Relaxed structures from a DFT study of TiF4 adsorbed on hydroxylated monoclinic HfO2(-111), with 2.3 terminal OH and 2.3 bridging OH per nm²

They can include metastable forms and reference structures, such as a clean host or a free molecule. Learned potentials proposed many of the starting structures, and made any amorphous part.

A slab (F4H12Hf36O78Ti), relaxed in r2SCAN+rVV10 with the first 45 atoms held:
131
Lattice="11.8704 0 0 -4.9449 11.0328 0 0 0 28" pbc="T T F"
H 5.751 0.775 5.004
H 0.148 4.439 5
H 6.411 8.122 5.001
O 6.536 0.742 5.556
O 0.933 4.409 5.553
O 7.196 8.091 5.554
H 7.313 2.317 5.789
H 1.708 5.995 5.787
H -3.897 9.674 5.787
O 7.827 3.063 6.194
O 2.221 6.74 6.193
O -3.384 10.418 6.194
O 10.59 0.437 6.717
O 4.985 4.115 6.717
O -0.62 7.793 6.717
O 4.18 0.523 6.891
O -1.425 4.201 6.891
O 4.84 7.878 6.891
O 1.743 1.992 7.309
Hf 9.5 2.307 7.263
O 8.008 5.67 7.308
Hf 3.895 5.984 7.263
O 2.403 9.348 7.307
Hf -1.71 9.662 7.263
Hf 6.26 0.164 7.485
O 8.253 0.694 7.528
Hf 3.756 2.563 7.468
Hf 0.655 3.841 7.484
O 2.648 4.372 7.528
Hf -1.849 6.241 7.467
Hf 6.92 7.519 7.484
O -2.957 8.05 7.527
Hf 4.416 9.918 7.467
Hf 0.508 0.409 7.787
Hf 6.774 4.087 7.787
Hf 1.168 7.764 7.787
O 5.817 2.115 8.188
O 0.213 5.793 8.187
O 6.478 9.47 8.187
O -0.555 2.245 8.378
O 5.71 5.923 8.378
O 0.104 9.6 8.378
O 8.502 3.201 8.729
O 2.897 6.879 8.728
O -2.708 10.556 8.728
O 3.71 2.785 9.437
O -1.903 6.456 9.422
O 4.364 10.147 9.437
O 6.633 0.168 9.795
O 1.011 3.818 9.792
O 7.274 7.502 9.784
O 0.204 0.312 9.945
O 6.474 3.969 9.948
O 0.865 7.663 9.942
Hf 5.494 1.978 10.289
Hf -0.109 5.651 10.284
Hf 6.145 9.339 10.305
O 4.214 0.417 10.545
Hf 5.995 5.957 10.546
Hf 0.4 9.652 10.537
Hf -0.269 2.289 10.586
O -1.388 4.088 10.58
O 4.879 7.762 10.577
O 9.627 1.684 10.717
O 4.026 5.343 10.689
Hf 2.906 7.164 10.743
O -1.563 9.039 10.724
Hf -2.702 10.858 10.747
Hf 8.523 3.5 10.755
Hf 8.387 0.109 11.013
Hf 2.751 3.795 10.999
Hf -2.853 7.483 10.963
O 2.444 9.158 11.343
O 1.767 1.801 11.359
O 8.039 5.47 11.351
O 1.623 5.62 11.489
O -3.974 9.321 11.489
O 7.235 1.954 11.557
O -1.101 6.604 11.826
O 4.538 2.932 11.87
O 5.199 10.317 11.871
O 0.462 10.1 12.544
O -0.263 2.626 12.622
O 5.995 6.25 12.57
O 3.242 7.164 12.865
O -2.379 10.883 12.909
O 8.864 3.535 12.959
O -3.173 7.388 13.047
O 2.434 3.694 13.105
O 8.078 0.007 13.151
Hf 1.47 1.696 13.495
Hf 7.745 5.391 13.491
Hf 2.165 9.041 13.454
O 0.858 7.53 13.64
Hf 7.612 1.974 13.757
Hf 4.495 3.214 13.821
Hf 2.032 5.688 13.803
Hf -1.113 6.956 13.763
O 6.28 8.718 13.782
Hf -3.609 9.295 13.81
O 6.519 3.794 13.915
O 0.051 5.162 13.945
Hf 5.178 10.473 13.896
O 0.26 0.088 13.989
O 5.677 1.418 13.994
Hf -0.591 10.841 14.031
Hf 4.998 7.107 14.071
Hf -1.224 3.618 14.159
O 4.093 5.181 14.399
O -1.515 8.958 14.409
O 9.729 1.562 14.48
O -2.344 5.45 14.507
O 3.917 8.906 14.497
O 3.275 1.648 14.553
O 0.535 2.736 15.062
O 6.703 6.37 15.102
O 1.053 9.942 15.104
H 7.219 7.116 15.508
O 2.078 6.414 15.673
O -3.859 8.663 15.72
O 7.739 1.806 15.848
H 0.909 9.266 15.776
H 0.443 2.328 15.939
F 4.927 10.691 16.09
F 9.983 3.393 16.17
H 2.651 6.007 16.327
H -3.092 8.634 16.296
Ti 9.648 1.488 16.476
H 7.032 1.784 16.497
F -0.525 1.498 17.123
F 8.838 1.361 18.055

A slab (F4H12Hf36O78Ti), relaxed in r2SCAN+rVV10 with the first 45 atoms held:
131
Lattice="11.8704 0 0 -4.9449 11.0328 0 0 0 28" pbc="T T F"
H 5.751 0.775 5.004
H 0.148 4.439 5
H 6.411 8.122 5.001
O 6.536 0.742 5.556
O 0.933 4.409 5.553
O 7.196 8.091 5.554
H 7.313 2.317 5.789
H 1.708 5.995 5.787
H -3.897 9.674 5.787
O 7.827 3.063 6.194
O 2.221 6.74 6.193
O -3.384 10.418 6.194
O 10.59 0.437 6.717
O 4.985 4.115 6.717
O -0.62 7.793 6.717
O 4.18 0.523 6.891
O -1.425 4.201 6.891
O 4.84 7.878 6.891
O 1.743 1.992 7.309
Hf 9.5 2.307 7.263
O 8.008 5.67 7.308
Hf 3.895 5.984 7.263
O 2.403 9.348 7.307
Hf -1.71 9.662 7.263
Hf 6.26 0.164 7.485
O 8.253 0.694 7.528
Hf 3.756 2.563 7.468
Hf 0.655 3.841 7.484
O 2.648 4.372 7.528
Hf -1.849 6.241 7.467
Hf 6.92 7.519 7.484
O -2.957 8.05 7.527
Hf 4.416 9.918 7.467
Hf 0.508 0.409 7.787
Hf 6.774 4.087 7.787
Hf 1.168 7.764 7.787
O 5.817 2.115 8.188
O 0.213 5.793 8.187
O 6.478 9.47 8.187
O -0.555 2.245 8.378
O 5.71 5.923 8.378
O 0.104 9.6 8.378
O 8.502 3.201 8.729
O 2.897 6.879 8.728
O -2.708 10.556 8.728
O 3.696 2.764 9.428
O -1.91 6.453 9.44
O 4.367 10.12 9.435
O 6.608 0.138 9.787
O 1.006 3.826 9.784
O 7.288 7.513 9.804
O 0.211 0.29 9.945
O 6.473 3.985 9.936
O 0.86 7.662 9.943
Hf 5.491 1.977 10.29
Hf -0.123 5.661 10.309
Hf 6.156 9.329 10.293
Hf -0.265 2.275 10.539
Hf 5.999 5.965 10.54
O 4.221 0.414 10.619
O -1.383 4.082 10.605
O 4.884 7.773 10.596
Hf 0.387 9.635 10.585
O 9.632 1.665 10.671
Hf 8.513 3.481 10.748
O 4.026 5.372 10.676
Hf 2.9 7.181 10.749
O -1.595 9.033 10.694
Hf -2.688 10.851 10.752
Hf 8.357 0.113 10.979
Hf 2.755 3.813 10.966
Hf -2.824 7.453 11.02
O 1.781 1.791 11.352
O 8.039 5.465 11.364
O 2.424 9.157 11.356
O 7.23 1.939 11.48
O 1.629 5.643 11.491
O -3.974 9.305 11.556
O 4.555 3.027 11.823
O -1.071 6.644 11.875
O 5.214 10.321 11.86
O -0.274 2.534 12.563
O 6.007 6.28 12.571
O 0.35 9.885 12.616
O 8.802 3.461 12.885
O 3.209 7.203 12.912
O 2.426 3.701 13.046
O -2.372 10.885 12.957
O 3.097 11.029 13.073
O -3.152 7.342 13.157
Hf 1.48 1.708 13.498
Hf 7.742 5.327 13.483
Hf 2.101 9.041 13.501
O 5.599 1.438 13.729
Hf -3.61 9.321 13.749
Hf 7.597 1.922 13.803
Hf 4.496 3.271 13.778
O 0 5.039 13.764
Hf 1.989 5.613 13.81
Hf 5.148 10.574 13.813
Hf -1.103 6.792 13.909
O 6.305 8.771 13.907
O 0.251 0.108 13.972
Hf -1.264 3.423 14.041
O 6.513 3.786 13.963
Hf 4.998 7.157 14.036
O 0.904 7.432 14.004
Hf -0.584 10.948 14.137
O 9.677 1.546 14.422
O 4.077 5.281 14.405
O 3.269 1.778 14.51
O 9.497 5.202 14.517
O -1.499 8.906 14.474
O 3.928 9.018 14.547
O 1.164 10.115 15.04
O 0.431 2.697 15.09
O 6.683 6.332 15.106
H 0.944 3.45 15.497
H 7.244 6.948 15.597
H 1.65 10.8 15.555
O 7.311 1.423 15.741
O 1.728 4.965 15.712
O -3.545 8.978 15.821
F -1.385 7.004 16.087
F -1.308 10.747 16.14
H 8.066 1.432 16.333
H 2.482 4.946 16.306
Ti -1.55 8.85 16.494
H 7.68 9.188 16.502
F 0.062 8.806 17.205
F -2.428 8.867 18.045

A slab (H12Hf36O78), relaxed in r2SCAN+rVV10 with the first 45 atoms held:
126
Lattice="11.8704 0 0 -4.9449 11.0328 0 0 0 28" pbc="T T F"
H 5.751 0.775 5.004
H 0.148 4.439 5
H 6.411 8.122 5.001
O 6.536 0.742 5.556
O 0.933 4.409 5.553
O 7.196 8.091 5.554
H 7.313 2.317 5.789
H 1.708 5.995 5.787
H -3.897 9.674 5.787
O 7.827 3.063 6.194
O 2.221 6.74 6.193
O -3.384 10.418 6.194
O 10.59 0.437 6.717
O 4.985 4.115 6.717
O -0.62 7.793 6.717
O 4.18 0.523 6.891
O -1.425 4.201 6.891
O 4.84 7.878 6.891
O 1.743 1.992 7.309
Hf 9.5 2.307 7.263
O 8.008 5.67 7.308
Hf 3.895 5.984 7.263
O 2.403 9.348 7.307
Hf -1.71 9.662 7.263
Hf 6.26 0.164 7.485
O 8.253 0.694 7.528
Hf 3.756 2.563 7.468
Hf 0.655 3.841 7.484
O 2.648 4.372 7.528
Hf -1.849 6.241 7.467
Hf 6.92 7.519 7.484
O -2.957 8.05 7.527
Hf 4.416 9.918 7.467
Hf 0.508 0.409 7.787
Hf 6.774 4.087 7.787
Hf 1.168 7.764 7.787
O 5.817 2.115 8.188
O 0.213 5.793 8.187
O 6.478 9.47 8.187
O -0.555 2.245 8.378
O 5.71 5.923 8.378
O 0.104 9.6 8.378
O 8.502 3.201 8.729
O 2.897 6.879 8.728
O -2.708 10.556 8.728
O 3.712 2.795 9.447
O -1.89 6.475 9.422
O 4.36 10.141 9.431
O 6.628 0.179 9.797
O 1.025 3.821 9.807
O 7.276 7.514 9.774
O 0.209 0.315 9.946
O 6.463 3.97 9.95
O 0.862 7.656 9.945
Hf 5.492 1.984 10.297
Hf -0.103 5.649 10.287
Hf 6.157 9.334 10.278
O 4.213 0.414 10.533
O -1.388 4.088 10.522
Hf 5.99 5.966 10.545
Hf 0.399 9.65 10.545
Hf -0.281 2.296 10.597
O 4.877 7.765 10.565
O 9.62 1.687 10.707
Hf 8.519 3.518 10.737
O 4.026 5.339 10.72
O -1.554 9.038 10.749
Hf 2.905 7.166 10.75
Hf -2.698 10.862 10.756
Hf 8.363 0.122 11
Hf 2.749 3.787 11.026
Hf -2.849 7.481 10.963
O 8.024 5.503 11.314
O 2.431 9.151 11.333
O 1.76 1.798 11.382
O 1.628 5.623 11.521
O -3.971 9.322 11.489
O 7.24 1.971 11.576
O -1.11 6.56 11.84
O 5.199 10.322 11.826
O 4.522 2.886 11.904
O -0.255 2.671 12.625
O 5.999 6.282 12.569
O 0.469 10.134 12.555
O 8.89 3.602 12.837
O 3.257 7.212 12.892
O -2.368 10.898 12.922
O 2.417 3.686 13.146
O -3.155 7.383 13.054
O 3.067 11.008 13.1
Hf 1.464 1.716 13.507
Hf 7.757 5.409 13.457
Hf 2.186 9.056 13.469
O 0.852 7.518 13.613
Hf 7.708 2.027 13.755
O 6.522 3.82 13.816
Hf 2.001 5.689 13.813
Hf -1.099 6.915 13.777
O 6.303 8.714 13.768
Hf -3.59 9.297 13.806
Hf 5.182 10.517 13.776
Hf 4.528 3.217 13.85
O 0.278 0.086 14.011
O 0.038 5.105 14.063
Hf 5.008 7.137 14.074
Hf -0.559 10.852 14.059
O 5.772 1.44 14.195
O 9.73 1.446 14.176
Hf -1.368 3.502 14.194
O 4.096 5.182 14.395
O -1.498 8.959 14.418
O -2.358 5.44 14.546
O 3.285 1.65 14.556
O 3.955 9.003 14.557
O 6.706 6.357 15.111
O 1.054 9.892 15.126
O 0.343 2.601 15.182
O 8.646 3.075 15.45
H 7.229 7.104 15.502
O 2.146 6.522 15.653
O -3.848 8.688 15.736
H 0.861 9.165 15.73
H 0.14 1.893 15.803
H 8.21 3.829 15.862
H 2.739 6.109 16.285
H -3.042 8.633 16.256
